Relaxed structures from a DFT study of Hf(NEtMe)4 adsorbed on Si(100)-(2×1), with one OH and one H on each dimer, and every OH on the same side of the row

They can include metastable forms and reference structures, such as a clean host or a free molecule. Learned potentials proposed many of the starting structures, and made any amorphous part.

A slab (C12H80HfN4O8Si112), relaxed in r2SCAN+rVV10 with the first 64 atoms held:
217
Lattice="15.3747 0 0 0 15.3747 0 0 0 35" pbc="T T F"
H 1.139 0 5.006
H 2.704 0 5.006
H 4.983 0 5.006
H 6.548 0 5.006
H 8.827 0 5.006
H 10.392 0 5.006
H 12.671 0 5.006
H 14.235 0 5.006
H 1.137 3.844 5
H 2.707 3.844 5
H 4.98 3.844 5
H 6.551 3.844 5
H 8.824 3.844 5
H 10.395 3.844 5
H 12.668 3.844 5
H 14.238 3.844 5
H 1.139 7.687 5.006
H 2.704 7.687 5.006
H 4.983 7.687 5.006
H 6.548 7.687 5.006
H 8.827 7.687 5.006
H 10.392 7.687 5.006
H 12.671 7.687 5.006
H 14.235 7.687 5.006
H 1.137 11.531 5
H 2.707 11.531 5
H 4.98 11.531 5
H 6.551 11.531 5
H 8.824 11.531 5
H 10.395 11.531 5
H 12.668 11.531 5
H 14.238 11.531 5
Si 0 0 5.928
Si 3.844 0 5.928
Si 7.687 0 5.928
Si 11.531 0 5.928
Si 0 3.844 5.928
Si 3.844 3.844 5.928
Si 7.687 3.844 5.928
Si 11.531 3.844 5.928
Si 0 7.687 5.928
Si 3.844 7.687 5.928
Si 7.687 7.687 5.928
Si 11.531 7.687 5.928
Si 0 11.531 5.928
Si 3.844 11.531 5.928
Si 7.687 11.531 5.928
Si 11.531 11.531 5.928
Si 0 1.922 7.287
Si 3.844 1.922 7.287
Si 7.687 1.922 7.287
Si 11.531 1.922 7.287
Si 0 5.766 7.287
Si 3.844 5.766 7.287
Si 7.687 5.766 7.287
Si 11.531 5.766 7.287
Si 0 9.609 7.287
Si 3.844 9.609 7.287
Si 7.687 9.609 7.287
Si 11.531 9.609 7.287
Si 0 13.453 7.287
Si 3.844 13.453 7.287
Si 7.687 13.453 7.287
Si 11.531 13.453 7.287
Si 1.922 1.958 8.647
Si 5.765 1.957 8.65
Si 9.609 1.955 8.645
Si 13.453 1.954 8.644
Si 1.923 5.73 8.649
Si 9.608 5.732 8.645
Si 13.454 5.733 8.644
Si 1.921 9.638 8.641
Si 5.766 9.638 8.643
Si 9.61 9.64 8.641
Si 13.452 9.641 8.64
Si 1.922 13.43 8.643
Si 5.766 13.433 8.647
Si 9.609 13.425 8.64
Si 13.453 13.424 8.639
Si 5.764 5.729 8.651
Si 1.925 0.008 9.927
Si 5.763 0.011 9.937
Si 9.605 0.001 9.922
Si 13.457 -0.001 9.919
Si 1.922 7.686 9.923
Si 5.762 7.685 9.926
Si 9.608 7.687 9.92
Si 13.45 7.688 9.917
Si 1.931 3.842 10.096
Si 5.759 3.841 10.101
Si 9.604 3.843 10.087
Si 13.46 3.843 10.084
Si 1.918 11.532 10.065
Si 5.77 11.534 10.067
Si 9.614 11.532 10.069
Si 13.45 11.533 10.069
Si 7.688 7.673 11.241
Si 11.53 7.674 11.239
Si 15.37 7.675 11.236
Si 0.001 15.363 11.244
Si 11.532 15.352 11.23
Si 3.839 0.01 11.26
Si 3.84 7.671 11.25
Si 7.691 15.372 11.254
Si 3.843 11.53 11.448
Si 0.007 3.831 11.49
Si 3.843 3.822 11.52
Si 7.686 3.827 11.498
Si 11.533 3.839 11.474
Si 7.695 11.532 11.46
Si 11.532 11.527 11.47
Si 15.369 11.53 11.46
Si 0.01 1.804 12.738
Si 11.536 1.808 12.701
Si 0 5.861 12.729
Si 7.689 5.859 12.738
Si 11.536 5.857 12.73
Si 3.836 9.523 12.704
Si 7.687 9.516 12.704
Si 11.527 9.507 12.715
Si 15.36 9.514 12.703
Si 0 13.536 12.722
Si 3.839 13.534 12.7
Si 7.686 13.537 12.722
Si 11.532 13.54 12.728
Si 3.85 1.802 12.795
Si 7.673 1.808 12.762
Si 3.839 5.861 12.757
Si 9.625 1.198 13.933
Si 13.444 1.201 13.938
Si 1.909 6.523 13.938
Si 5.772 6.523 13.934
Si 9.616 6.49 13.935
Si 13.456 6.482 13.942
Si 1.905 8.936 13.926
Si 5.758 8.937 13.926
Si 9.599 8.911 13.937
Si 13.444 8.904 13.941
Si 1.928 14.121 13.931
Si 5.752 14.119 13.92
Si 9.607 14.153 13.937
Si 13.456 14.154 13.937
Si 1.905 1.163 13.997
Si 5.778 1.163 14.041
H 4.397 3.565 15.281
H 9.635 5.992 15.346
H 13.455 5.967 15.346
H 5.725 13.513 15.282
H 1.93 13.574 15.322
H 9.612 13.646 15.346
H 13.453 13.639 15.341
H 1.862 6.077 15.361
H 5.793 6.074 15.358
O 9.661 1.826 15.495
O 13.312 1.842 15.475
O 1.803 9.582 15.46
O 5.672 9.58 15.463
O 9.498 9.555 15.473
O 13.354 9.554 15.474
O 1.726 1.683 15.554
O 5.834 1.675 15.565
H 2.71 3.99 15.603
H 10.553 1.925 15.848
H 6.726 3.932 15.864
H 10.333 9.639 15.944
H 14.191 9.641 15.939
H 2.636 9.669 15.933
H 6.514 9.674 15.92
H 14.136 1.877 15.974
H 2.522 1.897 16.094
C 3.707 3.905 16.055
H 4.01 4.916 16.35
H 8.289 4.488 16.493
H 7.989 2.156 16.677
C 7.327 4.043 16.764
N 3.709 2.968 17.176
H 6.341 13.619 17.216
H 2.366 15.316 17.288
N 7.516 2.716 17.39
H 6.818 4.713 17.459
H 7.122 15.17 17.455
Hf 5.361 1.77 17.576
H 3.961 13.406 17.592
H 2.155 5.362 17.699
H 1.686 2.952 17.785
C 6.34 14.508 17.859
N 5.05 15.168 17.872
C 2.664 3.29 18.161
H 9.353 3.351 18.189
H 9.276 0.83 18.294
C 3.988 14.275 18.272
C 2.634 14.955 18.283
C 8.456 2.816 18.528
C 2.541 4.767 18.527
H 1.857 14.26 18.607
H 3.5 5.189 18.832
H 6.666 14.197 18.865
H 2.632 0.431 18.968
C 8.833 1.456 19.073
H 2.875 2.711 19.063
H 7.983 3.425 19.299
H 5.577 4.301 19.256
H 4.204 13.865 19.275
H 1.845 4.874 19.362
H 7.961 0.944 19.481
N 5.443 2.233 19.617
H 9.567 1.564 19.872
C 5.484 3.601 20.092
H 5.649 0.289 20.32
H 4.577 3.896 20.64
C 5.527 1.297 20.726
H 6.334 3.78 20.773
H 3.404 1.073 21.095
H 6.429 1.507 21.331
C 4.314 1.299 21.655
H 4.179 2.263 22.148
H 4.431 0.544 22.436

A slab (C12H80HfN4O8Si112), relaxed in r2SCAN+rVV10 with the first 64 atoms held:
217
Lattice="15.3747 0 0 0 15.3747 0 0 0 35" pbc="T T F"
H 1.139 0 5.006
H 2.704 0 5.006
H 4.983 0 5.006
H 6.548 0 5.006
H 8.827 0 5.006
H 10.392 0 5.006
H 12.671 0 5.006
H 14.235 0 5.006
H 1.137 3.844 5
H 2.707 3.844 5
H 4.98 3.844 5
H 6.551 3.844 5
H 8.824 3.844 5
H 10.395 3.844 5
H 12.668 3.844 5
H 14.238 3.844 5
H 1.139 7.687 5.006
H 2.704 7.687 5.006
H 4.983 7.687 5.006
H 6.548 7.687 5.006
H 8.827 7.687 5.006
H 10.392 7.687 5.006
H 12.671 7.687 5.006
H 14.235 7.687 5.006
H 1.137 11.531 5
H 2.707 11.531 5
H 4.98 11.531 5
H 6.551 11.531 5
H 8.824 11.531 5
H 10.395 11.531 5
H 12.668 11.531 5
H 14.238 11.531 5
Si 0 0 5.928
Si 3.844 0 5.928
Si 7.687 0 5.928
Si 11.531 0 5.928
Si 0 3.844 5.928
Si 3.844 3.844 5.928
Si 7.687 3.844 5.928
Si 11.531 3.844 5.928
Si 0 7.687 5.928
Si 3.844 7.687 5.928
Si 7.687 7.687 5.928
Si 11.531 7.687 5.928
Si 0 11.531 5.928
Si 3.844 11.531 5.928
Si 7.687 11.531 5.928
Si 11.531 11.531 5.928
Si 0 1.922 7.287
Si 3.844 1.922 7.287
Si 7.687 1.922 7.287
Si 11.531 1.922 7.287
Si 0 5.766 7.287
Si 3.844 5.766 7.287
Si 7.687 5.766 7.287
Si 11.531 5.766 7.287
Si 0 9.609 7.287
Si 3.844 9.609 7.287
Si 7.687 9.609 7.287
Si 11.531 9.609 7.287
Si 0 13.453 7.287
Si 3.844 13.453 7.287
Si 7.687 13.453 7.287
Si 11.531 13.453 7.287
Si 1.921 1.957 8.644
Si 5.766 1.959 8.646
Si 9.61 1.956 8.648
Si 13.452 1.957 8.647
Si 1.924 5.731 8.647
Si 5.766 5.729 8.648
Si 9.61 5.729 8.649
Si 13.451 5.73 8.647
Si 1.921 9.637 8.642
Si 5.763 9.638 8.638
Si 9.61 9.639 8.641
Si 13.455 9.641 8.639
Si 1.924 13.424 8.643
Si 5.763 13.43 8.64
Si 9.611 13.432 8.645
Si 13.452 13.431 8.642
Si 1.925 0.004 9.919
Si 5.763 0.007 9.924
Si 9.611 0.009 9.935
Si 13.446 0.007 9.929
Si 1.921 7.686 9.925
Si 5.76 7.687 9.917
Si 9.609 7.686 9.922
Si 13.456 7.688 9.917
Si 1.929 3.841 10.09
Si 5.771 3.841 10.096
Si 9.609 3.839 10.098
Si 13.445 3.841 10.095
Si 1.919 11.528 10.071
Si 5.755 11.532 10.059
Si 9.613 11.533 10.066
Si 13.463 11.535 10.064
Si 3.842 0.003 11.246
Si 3.843 7.672 11.246
Si 7.68 7.674 11.234
Si 11.536 7.679 11.235
Si 15.372 7.67 11.244
Si 0.001 15.353 11.233
Si 7.682 15.372 11.246
Si 11.531 0.009 11.267
Si 7.677 11.527 11.438
Si 0.001 3.838 11.481
Si 3.852 3.827 11.5
Si 7.692 3.824 11.507
Si 11.524 3.827 11.512
Si 0.002 11.526 11.472
Si 3.838 11.521 11.462
Si 11.545 11.537 11.45
Si 0.001 1.804 12.705
Si 0 5.855 12.739
Si 3.848 5.856 12.739
Si 7.686 5.865 12.736
Si 11.535 5.869 12.735
Si 3.836 9.507 12.72
Si 7.666 9.522 12.688
Si 11.541 9.526 12.694
Si 15.369 9.504 12.717
Si 3.831 13.539 12.7
Si 7.671 13.525 12.694
Si 11.544 13.538 12.717
Si 15.373 13.54 12.729
Si 3.865 1.807 12.766
Si 7.678 1.795 12.766
Si 11.522 1.811 12.8
Si 1.91 1.202 13.944
Si 1.925 6.478 13.946
Si 5.768 6.488 13.949
Si 13.454 6.486 13.949
Si 9.612 6.568 13.896
Si 1.91 8.901 13.945
Si 5.76 8.912 13.941
Si 13.442 8.909 13.942
Si 9.598 8.968 13.891
Si 5.751 14.116 13.911
Si 9.598 14.084 13.909
Si 1.925 14.154 13.934
Si 9.584 1.12 13.995
Si 5.77 1.166 14.029
Si 13.478 1.201 13.972
Si 13.455 14.152 13.95
H 9.614 6.203 15.334
H 5.712 13.497 15.269
H 9.591 13.505 15.285
H 1.934 13.63 15.335
H 13.455 13.615 15.345
H 1.923 5.966 15.351
H 5.768 5.978 15.356
H 13.45 5.975 15.355
O 9.495 9.599 15.432
O 1.768 1.839 15.481
O 13.514 1.837 15.509
O 1.804 9.55 15.476
O 5.683 9.565 15.472
O 13.336 9.562 15.472
O 9.519 1.542 15.606
O 5.698 1.728 15.568
H 8.21 4.414 15.564
H 14.395 1.948 15.883
H 9.643 2.511 15.916
H 6.527 9.659 15.927
H 10.329 9.676 15.907
H 2.585 1.885 15.988
H 11.013 4.594 15.989
H 2.633 9.62 15.961
H 14.166 9.64 15.952
H 6.377 1.447 16.266
H 10.675 15.102 16.63
C 8.265 4.297 16.656
H 8.345 14.762 16.821
H 7.385 3.705 16.942
H 6.619 14.42 16.868
C 10.698 4.443 17.034
N 9.486 3.639 17.104
H 8.149 5.293 17.102
H 12.076 2.816 17.401
H 10.49 5.449 17.431
C 7.443 14.875 17.431
H 12.215 15.147 17.48
C 11.132 15.005 17.614
N 7.173 0.912 17.717
H 12.733 4.419 17.737
H 5.266 2.93 17.79
C 11.836 3.801 17.806
H 5.151 0.462 18.009
H 10.969 13.972 17.951
Hf 9.036 1.861 18.092
H 7.581 14.279 18.346
N 10.594 0.621 18.534
C 5.952 1.016 18.522
C 5.497 2.447 18.742
H 11.575 3.687 18.861
H 6.267 3.031 19.25
H 4.596 2.465 19.358
H 6.087 0.513 19.493
H 12.434 0.896 19.501
H 8.916 4.699 19.473
C 11.382 0.69 19.76
N 8.711 2.688 19.903
H 11.748 13.942 20.103
H 11.034 1.542 20.349
C 8.733 4.069 20.347
H 8.224 0.74 20.527
C 11.321 14.803 20.617
H 7.74 4.348 20.74
C 8.306 1.753 20.938
H 10.287 14.564 20.875
H 10.783 4.113 21.053
H 7.324 2.017 21.359
C 9.784 4.373 21.411
H 11.882 14.947 21.544
H 9.776 5.437 21.657
H 9.024 1.696 21.765
H 9.6 3.822 22.334

A slab (C12H80HfN4O8Si112), relaxed in r2SCAN+rVV10 with the first 64 atoms held:
217
Lattice="15.3747 0 0 0 15.3747 0 0 0 35" pbc="T T F"
H 1.139 0 5.006
H 2.704 0 5.006
H 4.983 0 5.006
H 6.548 0 5.006
H 8.827 0 5.006
H 10.392 0 5.006
H 12.671 0 5.006
H 14.235 0 5.006
H 1.137 3.844 5
H 2.707 3.844 5
H 4.98 3.844 5
H 6.551 3.844 5
H 8.824 3.844 5
H 10.395 3.844 5
H 12.668 3.844 5
H 14.238 3.844 5
H 1.139 7.687 5.006
H 2.704 7.687 5.006
H 4.983 7.687 5.006
H 6.548 7.687 5.006
H 8.827 7.687 5.006
H 10.392 7.687 5.006
H 12.671 7.687 5.006
H 14.235 7.687 5.006
H 1.137 11.531 5
H 2.707 11.531 5
H 4.98 11.531 5
H 6.551 11.531 5
H 8.824 11.531 5
H 10.395 11.531 5
H 12.668 11.531 5
H 14.238 11.531 5
Si 0 0 5.928
Si 3.844 0 5.928
Si 7.687 0 5.928
Si 11.531 0 5.928
Si 0 3.844 5.928
Si 3.844 3.844 5.928
Si 7.687 3.844 5.928
Si 11.531 3.844 5.928
Si 0 7.687 5.928
Si 3.844 7.687 5.928
Si 7.687 7.687 5.928
Si 11.531 7.687 5.928
Si 0 11.531 5.928
Si 3.844 11.531 5.928
Si 7.687 11.531 5.928
Si 11.531 11.531 5.928
Si 0 1.922 7.287
Si 3.844 1.922 7.287
Si 7.687 1.922 7.287
Si 11.531 1.922 7.287
Si 0 5.766 7.287
Si 3.844 5.766 7.287
Si 7.687 5.766 7.287
Si 11.531 5.766 7.287
Si 0 9.609 7.287
Si 3.844 9.609 7.287
Si 7.687 9.609 7.287
Si 11.531 9.609 7.287
Si 0 13.453 7.287
Si 3.844 13.453 7.287
Si 7.687 13.453 7.287
Si 11.531 13.453 7.287
Si 1.922 1.955 8.644
Si 5.766 1.954 8.647
Si 9.609 1.955 8.644
Si 13.452 1.957 8.643
Si 1.922 5.73 8.646
Si 5.766 5.73 8.649
Si 9.607 5.732 8.646
Si 13.455 5.732 8.647
Si 1.921 9.64 8.64
Si 5.766 9.641 8.642
Si 9.611 9.645 8.641
Si 13.451 9.637 8.642
Si 1.921 13.427 8.644
Si 5.768 13.43 8.647
Si 9.606 13.428 8.645
Si 13.455 13.423 8.643
Si 1.919 0.006 9.926
Si 5.768 0.008 9.935
Si 9.601 0.007 9.928
Si 13.457 0.005 9.918
Si 1.917 7.688 9.918
Si 5.763 7.688 9.921
Si 9.614 7.691 9.915
Si 13.451 7.686 9.925
Si 1.922 3.839 10.089
Si 5.765 3.837 10.092
Si 9.607 3.839 10.086
Si 13.462 3.841 10.088
Si 1.919 11.532 10.071
Si 5.77 11.533 10.073
Si 9.612 11.535 10.076
Si 13.448 11.527 10.072
Si 15.372 0.008 11.248
Si -0.001 7.672 11.244
Si 3.837 7.672 11.237
Si 7.693 7.683 11.228
Si 11.529 7.67 11.245
Si 3.84 15.368 11.246
Si 11.533 15.351 11.229
Si 7.686 0.014 11.268
Si 0.007 3.825 11.499
Si 3.842 3.822 11.493
Si 7.687 3.825 11.495
Si 11.534 3.839 11.476
Si 3.844 11.524 11.46
Si 7.692 11.537 11.471
Si 11.531 11.525 11.476
Si 15.369 11.52 11.462
Si 11.534 1.804 12.695
Si 0.003 5.855 12.734
Si 3.837 5.853 12.726
Si 7.701 5.863 12.709
Si 11.532 5.853 12.737
Si 3.832 9.508 12.709
Si 7.689 9.513 12.709
Si 11.525 9.502 12.721
Si 15.367 9.505 12.72
Si 3.835 13.534 12.713
Si 11.528 13.542 12.729
Si 15.358 13.54 12.695
Si 7.694 13.554 12.728
Si 0.022 1.81 12.774
Si 3.826 1.799 12.753
Si 7.685 1.821 12.796
Si 13.436 1.203 13.943
Si 1.923 6.481 13.947
Si 5.776 6.504 13.884
Si 9.608 6.476 13.944
Si 13.456 6.474 13.944
Si 1.912 8.903 13.944
Si 5.757 8.918 13.921
Si 9.597 8.899 13.946
Si 13.442 8.897 13.946
Si 1.899 14.118 13.909
Si 5.757 14.127 13.934
Si 13.455 14.155 13.934
Si 1.93 1.167 14.036
Si 5.736 1.183 13.997
Si 9.642 1.211 13.971
Si 9.613 14.16 13.953
H 5.799 6.017 15.288
H 9.591 5.956 15.346
H 13.456 5.96 15.348
H 1.839 13.5 15.266
H 5.77 13.514 15.293
H 9.618 13.62 15.347
H 13.465 13.631 15.334
H 1.916 5.969 15.352
O 13.271 1.841 15.477
O 9.69 1.863 15.499
O 5.66 9.543 15.463
O 9.489 9.547 15.477
O 13.341 9.545 15.478
O 1.819 9.553 15.476
O 1.898 1.719 15.575
O 5.655 1.724 15.595
H 5.786 2.688 15.812
H 10.574 1.969 15.87
H 6.493 9.61 15.94
H 14.075 1.874 16.007
H 2.651 9.617 15.955
H 10.316 9.616 15.964
H 14.171 9.612 15.961
H 2.58 1.392 16.267
H 4.266 5.043 16.271
H 7.05 15.31 16.346
H 3.006 14.315 16.673
H 4.7 14.786 16.702
H 8.22 3.428 16.94
H 6.692 5.434 16.9
H 3.456 3.677 17.021
C 4.258 4.412 17.168
C 3.772 14.808 17.284
C 7.464 15.105 17.334
H 8.55 15.25 17.256
N 5.538 3.745 17.388
H 7.282 14.043 17.549
N 3.395 0.805 17.625
C 6.615 4.676 17.691
C 7.951 3.976 17.846
H 1.404 0.227 17.926
H 1.409 2.717 17.91
Hf 5.239 1.795 18.04
H 3.97 5.052 18.015
H 8.739 4.704 18.051
H 3.929 14.18 18.175
N 6.898 0.624 18.331
C 2.191 0.78 18.463
H 6.376 5.235 18.613
H 7.93 3.257 18.669
C 1.675 2.163 18.812
H 8.735 0.92 19.3
H 2.383 0.209 19.385
H 0.784 2.083 19.438
H 2.427 2.733 19.362
C 7.703 0.617 19.548
H 8.249 13.882 19.66
H 4.786 4.376 19.9
N 4.906 2.305 19.97
H 7.31 1.373 20.231
H 4.622 0.246 20.305
C 7.753 14.643 20.264
H 6.745 14.29 20.492
C 4.875 3.587 20.649
C 4.629 1.192 20.86
H 7.006 3.884 20.895
H 8.306 14.732 21.202
H 3.646 1.299 21.342
H 3.972 3.647 21.277
C 6.105 3.865 21.511
H 5.381 1.082 21.653
H 6.011 4.831 22.011
H 6.238 3.105 22.284

A slab (C12H80HfN4O8Si112), relaxed in r2SCAN+rVV10 with the first 64 atoms held:
217
Lattice="15.3747 0 0 0 15.3747 0 0 0 35" pbc="T T F"
H 1.139 0 5.006
H 2.704 0 5.006
H 4.983 0 5.006
H 6.548 0 5.006
H 8.827 0 5.006
H 10.392 0 5.006
H 12.671 0 5.006
H 14.235 0 5.006
H 1.137 3.844 5
H 2.707 3.844 5
H 4.98 3.844 5
H 6.551 3.844 5
H 8.824 3.844 5
H 10.395 3.844 5
H 12.668 3.844 5
H 14.238 3.844 5
H 1.139 7.687 5.006
H 2.704 7.687 5.006
H 4.983 7.687 5.006
H 6.548 7.687 5.006
H 8.827 7.687 5.006
H 10.392 7.687 5.006
H 12.671 7.687 5.006
H 14.235 7.687 5.006
H 1.137 11.531 5
H 2.707 11.531 5
H 4.98 11.531 5
H 6.551 11.531 5
H 8.824 11.531 5
H 10.395 11.531 5
H 12.668 11.531 5
H 14.238 11.531 5
Si 0 0 5.928
Si 3.844 0 5.928
Si 7.687 0 5.928
Si 11.531 0 5.928
Si 0 3.844 5.928
Si 3.844 3.844 5.928
Si 7.687 3.844 5.928
Si 11.531 3.844 5.928
Si 0 7.687 5.928
Si 3.844 7.687 5.928
Si 7.687 7.687 5.928
Si 11.531 7.687 5.928
Si 0 11.531 5.928
Si 3.844 11.531 5.928
Si 7.687 11.531 5.928
Si 11.531 11.531 5.928
Si 0 1.922 7.287
Si 3.844 1.922 7.287
Si 7.687 1.922 7.287
Si 11.531 1.922 7.287
Si 0 5.766 7.287
Si 3.844 5.766 7.287
Si 7.687 5.766 7.287
Si 11.531 5.766 7.287
Si 0 9.609 7.287
Si 3.844 9.609 7.287
Si 7.687 9.609 7.287
Si 11.531 9.609 7.287
Si 0 13.453 7.287
Si 3.844 13.453 7.287
Si 7.687 13.453 7.287
Si 11.531 13.453 7.287
Si 1.922 1.954 8.643
Si 5.765 1.955 8.642
Si 9.61 1.955 8.646
Si 13.452 1.954 8.646
Si 1.923 5.735 8.643
Si 5.764 5.736 8.643
Si 9.611 5.734 8.646
Si 13.451 5.734 8.646
Si 1.922 9.641 8.644
Si 5.766 9.638 8.645
Si 9.609 9.641 8.645
Si 13.453 9.643 8.645
Si 1.924 13.42 8.641
Si 5.762 13.417 8.638
Si 9.613 13.427 8.646
Si 13.45 13.427 8.647
Si 9.617 0.005 9.93
Si 13.44 0.005 9.931
Si 1.92 7.688 9.922
Si 5.765 7.686 9.925
Si 9.607 7.687 9.925
Si 13.451 7.689 9.922
Si 1.925 15.372 9.917
Si 5.753 15.369 9.908
Si 1.927 3.845 10.079
Si 5.765 3.847 10.078
Si 9.615 3.843 10.086
Si 13.447 3.843 10.085
Si 1.922 11.531 10.079
Si 5.765 11.529 10.077
Si 9.613 11.533 10.079
Si 13.453 11.534 10.082
Si 3.841 7.675 11.242
Si 7.686 7.666 11.25
Si 11.53 7.678 11.243
Si 15.372 7.671 11.244
Si 0.001 15.348 11.226
Si 7.674 15.348 11.213
Si 3.843 15.366 11.244
Si 11.529 0.012 11.278
Si 0.003 3.842 11.469
Si 3.848 3.834 11.482
Si 7.686 3.84 11.471
Si 11.532 3.829 11.499
Si 0.001 11.526 11.478
Si 3.844 11.528 11.476
Si 7.689 11.524 11.471
Si 11.533 11.535 11.482
Si 0.009 1.807 12.684
Si 3.858 1.814 12.736
Si 7.677 1.799 12.67
Si 7.687 5.848 12.747
Si 0 5.853 12.735
Si 3.843 5.856 12.729
Si 11.533 5.859 12.73
Si 3.835 9.506 12.721
Si 7.681 9.504 12.718
Si 11.525 9.508 12.722
Si 15.368 9.502 12.721
Si 0.002 13.543 12.732
Si 3.848 13.546 12.729
Si 7.687 13.542 12.715
Si 11.532 13.551 12.745
Si 11.527 1.828 12.797
Si 1.912 1.211 13.932
Si 1.924 6.473 13.942
Si 5.759 6.482 13.943
Si 9.615 6.481 13.944
Si 13.453 6.475 13.945
Si 1.911 8.896 13.946
Si 5.755 8.903 13.942
Si 9.598 8.902 13.944
Si 13.442 8.898 13.948
Si 1.927 14.164 13.939
Si 5.774 14.158 13.934
Si 9.598 14.16 13.94
Si 5.788 1.21 13.96
Si 9.547 1.216 13.96
Si 13.494 1.217 13.958
Si 13.46 14.168 13.951
H 1.926 5.958 15.346
H 13.45 5.959 15.348
H 5.772 13.608 15.324
H 9.569 13.596 15.325
H 1.926 13.653 15.345
O 9.216 1.897 15.411
H 5.734 5.986 15.353
H 9.636 5.985 15.354
H 13.471 13.648 15.354
O 5.692 1.839 15.486
O 1.763 1.864 15.463
O 13.582 1.858 15.494
O 1.812 9.542 15.48
O 5.666 9.547 15.479
O 9.499 9.547 15.48
O 13.348 9.545 15.482
H 14.48 1.967 15.827
H 7.486 4.286 15.895
H 6.504 9.617 15.946
H 2.577 1.918 15.974
H 6.492 2.05 16.002
H 2.646 9.613 15.956
H 10.333 9.617 15.955
H 14.183 9.615 15.955
H 9.722 1.789 16.274
H 11.536 0.501 16.486
H 7.671 0.087 16.823
H 8.97 4.038 16.793
C 7.9 4.222 16.912
H 11.766 2.906 16.992
H 5.338 3.708 17.038
H 10.155 14.998 17.136
C 10.957 0.318 17.405
H 7.771 5.209 17.382
H 7.752 13.853 17.524
H 6.205 14.731 17.476
C 7.286 14.839 17.646
N 7.262 3.173 17.697
N 10.335 1.577 17.834
C 11.293 2.677 17.955
C 5.873 3.516 17.978
H 12.325 14.133 17.969
H 5.12 1.503 18.202
H 10.787 3.583 18.307
C 11.869 15.017 18.42
H 5.84 4.467 18.537
H 12.678 0.299 18.742
Hf 8.474 1.868 18.734
H 12.092 2.462 18.675
C 5.144 2.44 18.762
N 7.572 0.078 18.933
H 4.117 2.75 18.961
H 11.308 14.698 19.3
H 7.273 12.704 19.477
H 5.624 2.247 19.727
H 5.862 14.726 19.902
H 7.289 4.29 20.134
C 6.953 14.779 20.057
C 7.486 13.373 20.312
H 8.568 13.392 20.462
H 11.005 1.305 20.578
N 8.615 2.716 20.584
H 7.111 0.021 20.948
H 9.655 0.219 20.933
C 7.878 3.907 20.967
H 7.022 12.946 21.203
C 10.264 1.036 21.332
H 8.556 4.708 21.294
C 9.406 2.23 21.7
H 7.191 3.704 21.803
H 10.051 3.039 22.08
H 10.796 0.653 22.204
H 8.737 1.964 22.535
